Relaxed crystal structures

V3As2Se3 (P63/mmc), relaxed in r2SCAN+rVV10:
{"group": "P6_3/mmc", "cell": {"a": 3.466, "c": 29.203}, "sites": [["V", "2a", 0, 0, 0], ["V", "4e", 0, 0, 0.1949], ["As", "4f", "1/3", "2/3", 0.0502], ["Se", "2c", "1/3", "2/3", 0.25], ["Se", "4f", "1/3", "2/3", 0.6442]]}

V3As2Se3 (Cm), relaxed in r2SCAN+rVV10:
{"group": "Cm", "cell": {"a": 13.548, "b": 3.46, "c": 13.089, "beta": 104.67}, "sites": [["V", "2a", 0.114, 0, 0.0414], ["V", "2a", 0.8909, 0, 0.9428], ["As", "2a", 0.4815, 0, 0.0852], ["As", "2a", 0.53, 0, 0.9067], ["As", "2a", 0.7703, 0, 0.0648], ["As", "2a", 0.2345, 0, 0.9158], ["V", "2a", 0.7668, 0, 0.3858], ["V", "2a", -0.0027, 0, 0.4865], ["V", "2a", 0.5398, 0, 0.2948], ["Se", "2a", 0.3647, 0, 0.5167], ["Se", "2a", 0.1663, 0, 0.2521], ["Se", "2a", 0.6299, 0, 0.4861], ["Se", "2a", 0.9078, 0, 0.2921], ["V", "2a", 0.428, 0, 0.7235], ["Se", "2a", 0.803, 0, 0.7435], ["Se", "2a", 0.0513, 0, 0.6887]]}

V3As2Se3 (P21/m), relaxed in r2SCAN+rVV10:
{"group": "P2_1/m", "cell": {"a": 6.209, "b": 3.552, "c": 28.201, "beta": 90.47}, "sites": [["V", "2e", 0.2314, 0.25, -0.0005], ["As", "2e", 0.4192, 0.75, 0.0496], ["As", "2e", 0.9171, 0.25, 0.0558], ["V", "2e", 0.274, 0.25, 0.1062], ["V", "2e", 0.728, 0.75, 0.1086], ["Se", "2e", 0.0884, 0.75, 0.1568], ["Se", "2e", 0.5923, 0.25, 0.1629], ["V", "2e", 0.2537, 0.25, 0.2144], ["Se", "2e", 0.416, 0.75, 0.2676], ["Se", "2e", 0.9139, 0.25, 0.2625], ["V", "2e", 0.2145, 0.25, 0.3213], ["V", "2e", 0.7821, 0.75, 0.3185], ["Se", "2e", 0.0812, 0.75, 0.3749], ["Se", "2e", 0.5822, 0.25, 0.3634], ["As", "2e", 0.4179, 0.75, 0.4754], ["As", "2e", 0.9131, 0.25, 0.4762]]}

V3AsSe3 (Cm), relaxed in r2SCAN+rVV10:
{"group": "Im", "cell": {"a": 6.37, "b": 3.45, "c": 11.748, "beta": 92.64}, "sites": [["V", "2a", 0, 0, 0], ["V", "2a", 0.964, 0, 0.2573], ["V", "2a", 0.0411, 0, 0.7409], ["As", "2a", 0.6681, 0, 0.6383], ["Se", "2a", 0.3365, 0, 0.3624], ["Se", "2a", 0.6705, 0, 0.1105], ["Se", "2a", 0.3359, 0, 0.8897]]}

V3As2Se3 (Pm), relaxed in r2SCAN+rVV10:
{"group": "Pm", "cell": {"a": 6.247, "b": 3.594, "c": 68.947, "beta": 90.78}, "sites": [["Se", "1b", 0.417, 0.5, 0.998], ["Se", "1a", 0.9173, 0, 0.0028], ["V", "1a", 0.2876, 0, 0.0198], ["V", "1b", 0.7174, 0.5, 0.0211], ["Se", "1b", 0.0873, 0.5, 0.0413], ["Se", "1a", 0.5852, 0, 0.0437], ["V", "1a", 0.2435, 0, 0.0642], ["Se", "1b", 0.4077, 0.5, 0.0869], ["Se", "1a", 0.904, 0, 0.0835], ["V", "1a", 0.2097, 0, 0.1076], ["V", "1b", 0.7785, 0.5, 0.1058], ["Se", "1a", 0.5792, 0, 0.1266], ["Se", "1b", 0.0822, 0.5, 0.13], ["V", "1b", 0.7411, 0.5, 0.1489], ["Se", "1a", 0.8941, 0, 0.1733], ["Se", "1b", 0.3957, 0.5, 0.1692], ["V", "1b", 0.6889, 0.5, 0.1934], ["V", "1a", 0.2711, 0, 0.1915], ["Se", "1b", 0.0651, 0.5, 0.2118], ["Se", "1a", 0.5649, 0, 0.2157], ["V", "1a", 0.2175, 0, 0.2355], ["Se", "1b", 0.3867, 0.5, 0.2581], ["Se", "1a", 0.8814, 0, 0.2561], ["V", "1a", 0.202, 0, 0.2788], ["V", "1b", 0.7445, 0.5, 0.278], ["As", "1b", 0.0593, 0.5, 0.3019], ["As", "1a", 0.5612, 0, 0.2999], ["V", "1a", 0.2429, 0, 0.3224], ["V", "1b", 0.7146, 0.5, 0.3219], ["As", "1b", 0.3976, 0.5, 0.345], ["As", "1a", 0.8971, 0, 0.3434], ["V", "1a", 0.2234, 0, 0.3661], ["V", "1b", 0.7479, 0.5, 0.3657], ["As", "1b", 0.0742, 0.5, 0.3884], ["As", "1a", 0.5737, 0, 0.3868], ["V", "1a", 0.2567, 0, 0.4099], ["V", "1b", 0.7285, 0.5, 0.4094], ["As", "1b", 0.4101, 0.5, 0.4319], ["As", "1a", 0.912, 0, 0.4299], ["V", "1b", 0.7692, 0.5, 0.453], ["V", "1a", 0.2269, 0, 0.4538], ["Se", "1a", 0.5846, 0, 0.4737], ["Se", "1b", 0.0899, 0.5, 0.4757], ["V", "1b", 0.7539, 0.5, 0.4963], ["Se", "1a", 0.9074, 0, 0.5199], ["Se", "1b", 0.4066, 0.5, 0.5161], ["V", "1b", 0.7012, 0.5, 0.5401], ["V", "1a", 0.2837, 0, 0.5386], ["Se", "1b", 0.0774, 0.5, 0.5584], ["Se", "1a", 0.5789, 0, 0.5625], ["V", "1a", 0.2331, 0, 0.5824], ["Se", "1b", 0.3885, 0.5, 0.606], ["Se", "1a", 0.8873, 0, 0.6022], ["V", "1a", 0.1821, 0, 0.6261], ["V", "1b", 0.7645, 0.5, 0.6247], ["Se", "1a", 0.5575, 0, 0.6445], ["Se", "1b", 0.0607, 0.5, 0.6486], ["V", "1b", 0.7123, 0.5, 0.6684], ["Se", "1a", 0.8781, 0, 0.6909], ["Se", "1b", 0.3777, 0.5, 0.6887], ["V", "1b", 0.6998, 0.5, 0.7123], ["V", "1a", 0.2377, 0, 0.7099], ["Se", "1a", 0.5471, 0, 0.7343], ["Se", "1b", 0.0543, 0.5, 0.7326], ["V", "1a", 0.2165, 0, 0.757], ["V", "1b", 0.7299, 0.5, 0.7568], ["Se", "1a", 0.8885, 0, 0.7774], ["Se", "1b", 0.3883, 0.5, 0.7767], ["As", "1b", 0.061, 0.5, 0.819], ["As", "1a", 0.5599, 0, 0.8191], ["As", "1b", 0.3964, 0.5, 0.8387], ["As", "1a", 0.8964, 0, 0.8386], ["As", "1a", 0.2344, 0, 0.8786], ["As", "1b", 0.7348, 0.5, 0.8785], ["As", "1b", 0.0704, 0.5, 0.898], ["As", "1a", 0.5707, 0, 0.898], ["As", "1b", 0.4116, 0.5, 0.9376], ["As", "1a", 0.9084, 0, 0.9376], ["As", "1a", 0.2447, 0, 0.957], ["As", "1b", 0.7474, 0.5, 0.9575]]}

V2Se3 (C2/m), relaxed in r2SCAN+rVV10:
{"group": "C2/m", "cell": {"a": 13.52, "b": 3.53, "c": 8.591, "beta": 105.21}, "sites": [["V", "2a", 0, 0, 0], ["V", "4i", 0.8191, 0, 0.1509], ["V", "2d", 0, 0.5, 0.5], ["Se", "4i", 0.4657, 0, 0.1941], ["Se", "4i", 0.188, 0, 0.1467], ["Se", "4i", 0.1384, 0, 0.5398]]}

V5As2Se4 (Pnnm), relaxed in r2SCAN+rVV10:
{"group": "Pnnm", "cell": {"a": 6.289, "b": 17.808, "c": 3.526}, "sites": [["V", "2a", 0, 0, 0], ["Se", "4g", 0.6574, 0.4095, 0], ["Se", "4g", 0.6586, 0.0756, 0], ["V", "4g", 0.9505, 0.1691, 0], ["V", "4g", 0.0248, 0.3366, 0], ["As", "4g", 0.3142, 0.2406, 0]]}

V3As2Se3 (P1), relaxed in r2SCAN+rVV10:
{"group": "P1", "cell": {"a": 3.672, "b": 6.361, "c": 13.807, "alpha": 95.82, "beta": 93.24, "gamma": 92.66}, "sites": [["V", "1a", 0, 0, 0], ["V", "1a", 0.0232, 0.0127, 0.223], ["V", "1a", 0.476, 0.4416, 0.9919], ["V", "1a", 0.5513, 0.5416, 0.2205], ["V", "1a", 0.5864, 0.5867, 0.4306], ["V", "1a", 0.9505, 0.9117, 0.7862], ["As", "1a", 0.0011, 0.5563, 0.6699], ["As", "1a", 0.1472, 0.7723, 0.5373], ["As", "1a", 0.4274, 0.0172, 0.6731], ["As", "1a", 0.4643, 0.3423, 0.5907], ["Se", "1a", 0.0205, 0.6638, 0.1016], ["Se", "1a", 0.0573, 0.3822, 0.3265], ["Se", "1a", 0.4686, 0.7779, 0.9002], ["Se", "1a", 0.5169, 0.1728, 0.1156], ["Se", "1a", 0.5428, 0.8867, 0.3295], ["Se", "1a", 0.953, 0.2806, 0.8816]]}

V3As2Se3 (C2/m), relaxed in r2SCAN+rVV10:
{"group": "C2/m", "cell": {"a": 13.18, "b": 3.408, "c": 25.092, "beta": 95.37}, "sites": [["V", "4i", 0.9015, 0, 0.02], ["As", "4i", 0.5468, 0, 0.0527], ["As", "4i", 0.2666, 0, 0.0416], ["V", "4i", 0.3887, 0, 0.1981], ["V", "4i", 0.5878, 0, 0.1584], ["Se", "4i", 0.036, 0, 0.2312], ["As", "4i", 0.9407, 0, 0.1229], ["Se", "4i", 0.761, 0, 0.2237], ["As", "4i", 0.223, 0, 0.1345], ["V", "4i", 0.8613, 0, 0.3872], ["V", "4i", 0.6678, 0, 0.437], ["V", "4i", 0.0566, 0, 0.3401], ["Se", "4i", 0.3117, 0, 0.4557], ["Se", "4i", 0.4139, 0, 0.3181], ["Se", "4i", 0.0338, 0, 0.4379], ["Se", "4i", 0.6898, 0, 0.3395]]}

V3As2Se3 (P1), relaxed in HSE06+D3:
{"group": "P1", "cell": {"a": 3.647, "b": 6.365, "c": 13.362, "alpha": 96.06, "beta": 92.98, "gamma": 93.21}, "sites": [["V", "1a", 0, 0, 0], ["V", "1a", 0.0299, 0.0183, 0.2272], ["V", "1a", 0.4749, 0.4618, 0.992], ["V", "1a", 0.5438, 0.5484, 0.2217], ["V", "1a", 0.5799, 0.5871, 0.4329], ["V", "1a", 0.9484, 0.9283, 0.7888], ["As", "1a", -0.0167, 0.556, 0.6787], ["As", "1a", 0.1423, 0.7741, 0.5421], ["As", "1a", 0.4295, 0.0296, 0.6714], ["As", "1a", 0.4443, 0.354, 0.5925], ["Se", "1a", 0.0225, 0.6742, 0.1039], ["Se", "1a", 0.0463, 0.3867, 0.3297], ["Se", "1a", 0.4599, 0.7896, 0.8966], ["Se", "1a", 0.529, 0.1796, 0.1167], ["Se", "1a", 0.5457, 0.8933, 0.3376], ["Se", "1a", 0.9457, 0.2861, 0.8793]]}

V3As2Se3 (P21/m), relaxed in HSE06+D3:
{"group": "P2_1/m", "cell": {"a": 6.201, "b": 3.495, "c": 27.288, "beta": 90.53}, "sites": [["V", "2e", 0.2241, 0.25, -0.0009], ["As", "2e", 0.4224, 0.75, 0.0487], ["As", "2e", 0.921, 0.25, 0.0591], ["V", "2e", 0.2797, 0.25, 0.1085], ["V", "2e", 0.7237, 0.75, 0.1113], ["Se", "2e", 0.0818, 0.75, 0.1588], ["Se", "2e", 0.5926, 0.25, 0.1674], ["V", "2e", 0.2487, 0.25, 0.2162], ["Se", "2e", 0.4161, 0.75, 0.271], ["Se", "2e", 0.9117, 0.25, 0.2664], ["V", "2e", 0.2285, 0.25, 0.3268], ["V", "2e", 0.7642, 0.75, 0.3242], ["Se", "2e", 0.0751, 0.75, 0.38], ["Se", "2e", 0.578, 0.25, 0.3739], ["As", "2e", 0.4171, 0.75, 0.4747], ["As", "2e", 0.9128, 0.25, 0.4756]]}

V3As2Se3 (P-1), relaxed in r2SCAN+rVV10:
{"group": "P-1", "cell": {"a": 3.452, "b": 6.85, "c": 25.828, "alpha": 94.08, "beta": 90.1, "gamma": 104.57}, "sites": [["V", "2i", 0.0116, 0.4811, 0.1082], ["V", "2i", 0.0353, 0.5309, 0.3623], ["V", "2i", 0.1974, 0.8732, 0.0487], ["V", "2i", 0.237, 0.9309, 0.3055], ["V", "2i", 0.3878, 0.2784, 0.473], ["V", "2i", 0.4324, 0.2923, 0.7935], ["As", "2i", 0.0412, 0.5935, 0.4594], ["As", "2i", 0.2556, 0.0106, 0.5435], ["As", "2i", 0.326, 0.1865, 0.6306], ["As", "2i", 0.4431, 0.4071, 0.9579], ["Se", "2i", 0.0166, 0.577, 0.2673], ["Se", "2i", 0.1437, 0.8355, 0.1453], ["Se", "2i", 0.1689, 0.852, 0.9497], ["Se", "2i", 0.2154, 0.9365, 0.7504], ["Se", "2i", 0.3902, 0.2583, 0.3692], ["Se", "2i", 0.4289, 0.3523, 0.1648]]}
